Relaxed surfaces of GaGe2Ru3 (Cmmm)

Miller indices refer to the conventional cell with roughly a = 12.7 Å, b = 4.2 Å, c = 3.0 Å. A slab's termination, or an adsorbate's site, needn't be the most stable one. Unless it was free, the lattice is the bulk crystal's, which may come from another functional.

A (100) slab (2 Ga, 4 Ge and 6 Ru atoms), relaxed in RPBE with the first 4 atoms held:
12
Lattice="3.0502 0 0 0 4.3046 0 0 0 25.2385" pbc="T T F"
Ru 1.525 2.152 11.486
Ge 0 0 11.555
Ru 1.525 0 13.683
Ga 0 2.152 13.683
Ga 0 0 7.057
Ru 1.525 2.152 7.334
Ge 0 2.152 9.33
Ru 1.525 0 9.471
Ge 0 0 15.812
Ru 1.525 2.152 15.842
Ru 1.525 0 17.868
Ge 0 2.152 18.078

A (100) slab with H added as an adsorbate (4 Ga, 8 Ge, 1 H and 12 Ru atoms), relaxed in RPBE with the first 16 atoms held:
25
Lattice="3.0502 4.3046 0 -3.0502 4.3046 0 0 0 25.2385" pbc="T T F"
Ge 0 2.152 5.911
Ge 0 6.457 5.911
Ru -1.525 4.305 6.121
Ru 1.525 4.305 6.121
Ru -1.525 2.152 8.147
Ru 1.525 2.152 8.147
Ge 0 0 8.177
Ge 0 4.305 8.177
Ga 0 2.152 10.305
Ru -1.525 4.305 10.305
Ru 1.525 4.305 10.305
Ga 0 6.457 10.305
Ge 0 0 12.433
Ge 0 4.305 12.433
Ru -1.525 2.152 12.502
Ru 1.525 2.152 12.502
Ru -1.525 4.331 14.525
Ru 1.525 4.273 14.524
Ge -0.012 2.151 14.653
Ge 0.012 6.456 14.653
Ru 1.525 6.453 16.621
Ru -1.525 6.453 16.722
Ga -0.001 4.301 16.977
Ga 0.001 8.606 16.977
H -1.525 6.41 18.348

A (100) slab with H added as an adsorbate (4 Ga, 8 Ge, 1 H and 12 Ru atoms), relaxed in RPBE with the first 16 atoms held:
25
Lattice="3.0502 4.3046 0 -3.0502 4.3046 0 0 0 25.2385" pbc="T T F"
Ge 0 2.152 5.911
Ge 0 6.457 5.911
Ru -1.525 4.305 6.121
Ru 1.525 4.305 6.121
Ru -1.525 2.152 8.147
Ru 1.525 2.152 8.147
Ge 0 0 8.177
Ge 0 4.305 8.177
Ga 0 2.152 10.305
Ru -1.525 4.305 10.305
Ru 1.525 4.305 10.305
Ga 0 6.457 10.305
Ge 0 0 12.433
Ge 0 4.305 12.433
Ru -1.525 2.152 12.502
Ru 1.525 2.152 12.502
Ru -1.525 4.305 14.524
Ru 1.525 4.305 14.524
Ge 0 2.152 14.634
Ge 0 6.457 14.66
Ru -1.421 2.153 16.682
Ru 1.421 2.153 16.682
Ga 0 4.429 16.947
Ga 0 8.486 16.948
H 0 2.157 17.845

A (100) slab with H added as an adsorbate (4 Ga, 8 Ge, 1 H and 12 Ru atoms), relaxed in RPBE with the first 16 atoms held:
25
Lattice="3.0502 4.3046 0 -3.0502 4.3046 0 0 0 25.2385" pbc="T T F"
Ga 0 0 5.807
Ga 0 4.305 5.807
Ru -1.525 2.152 6.084
Ru 1.525 2.152 6.084
Ge 0 2.152 8.08
Ge 0 6.457 8.08
Ru -1.525 4.305 8.221
Ru 1.525 4.305 8.221
Ru -1.525 2.152 10.236
Ru 1.525 2.152 10.236
Ge 0 0 10.305
Ge 0 4.305 10.305
Ga 0 2.152 12.433
Ru -1.525 4.305 12.433
Ru 1.525 4.305 12.433
Ga 0 6.457 12.433
Ru -1.525 2.228 14.617
Ge 0.014 4.304 14.56
Ge 3.036 4.304 14.56
Ru -1.525 6.382 14.617
Ru 1.525 4.305 16.568
Ge 0.001 2.153 16.848
Ru -1.525 4.305 16.757
Ge -0.001 6.457 16.848
H -1.525 4.312 18.377

A (100) slab with S added as an adsorbate (4 Ga, 8 Ge, 12 Ru and 1 S atoms), relaxed in RPBE with the first 16 atoms held:
25
Lattice="3.0502 4.3046 0 -3.0502 4.3046 0 0 0 25.2385" pbc="T T F"
Ge 0 2.152 5.911
Ge 0 6.457 5.911
Ru -1.525 4.305 6.121
Ru 1.525 4.305 6.121
Ru -1.525 2.152 8.147
Ru 1.525 2.152 8.147
Ge 0 0 8.177
Ge 0 4.305 8.177
Ga 0 2.152 10.305
Ru -1.525 4.305 10.305
Ru 1.525 4.305 10.305
Ga 0 6.457 10.305
Ge 0 0 12.433
Ge 0 4.305 12.433
Ru -1.525 2.152 12.502
Ru 1.525 2.152 12.502
Ru -1.53 4.305 14.549
Ru 1.53 4.305 14.549
Ge 0 2.14 14.617
Ge 0 6.461 14.651
Ru -1.448 6.437 16.698
Ru 1.448 6.437 16.698
Ga 0 4.194 16.854
Ga 0 0.246 17.248
S 0 6.878 18.523

A (100) slab with S added as an adsorbate (4 Ga, 8 Ge, 12 Ru and 1 S atoms), relaxed in RPBE with the first 16 atoms held:
25
Lattice="3.0502 4.3046 0 -3.0502 4.3046 0 0 0 25.2385" pbc="T T F"
Ge 0 2.152 5.911
Ge 0 6.457 5.911
Ru -1.525 4.305 6.121
Ru 1.525 4.305 6.121
Ru -1.525 2.152 8.147
Ru 1.525 2.152 8.147
Ge 0 0 8.177
Ge 0 4.305 8.177
Ga 0 2.152 10.305
Ru -1.525 4.305 10.305
Ru 1.525 4.305 10.305
Ga 0 6.457 10.305
Ge 0 0 12.433
Ge 0 4.305 12.433
Ru -1.525 2.152 12.502
Ru 1.525 2.152 12.502
Ge 0 2.152 14.608
Ru -1.525 4.305 14.563
Ru 1.525 4.305 14.563
Ge 0 6.457 14.666
Ru -1.449 6.457 16.742
Ru 1.449 6.457 16.742
Ga 0 0.132 16.919
Ga 0 4.173 16.919
S 0 6.457 18.547

A (100) slab (4 Ga, 8 Ge and 12 Ru atoms), relaxed in RPBE with the first 16 atoms held:
24
Lattice="3.0502 4.3046 0 -3.0502 4.3046 0 0 0 25.2385" pbc="T T F"
Ge 0 2.152 5.911
Ge 0 6.457 5.911
Ru -1.525 4.305 6.121
Ru 1.525 4.305 6.121
Ru -1.525 2.152 8.147
Ru 1.525 2.152 8.147
Ge 0 0 8.177
Ge 0 4.305 8.177
Ga 0 2.152 10.305
Ru -1.525 4.305 10.305
Ru 1.525 4.305 10.305
Ga 0 6.457 10.305
Ge 0 0 12.433
Ge 0 4.305 12.433
Ru -1.525 2.152 12.502
Ru 1.525 2.152 12.502
Ru -1.525 4.305 14.509
Ru 1.525 4.305 14.509
Ge 0 2.152 14.661
Ge 0 6.457 14.661
Ru -1.525 2.153 16.651
Ru 1.525 2.153 16.651
Ga 0 0.001 16.943
Ga 0 4.305 16.943
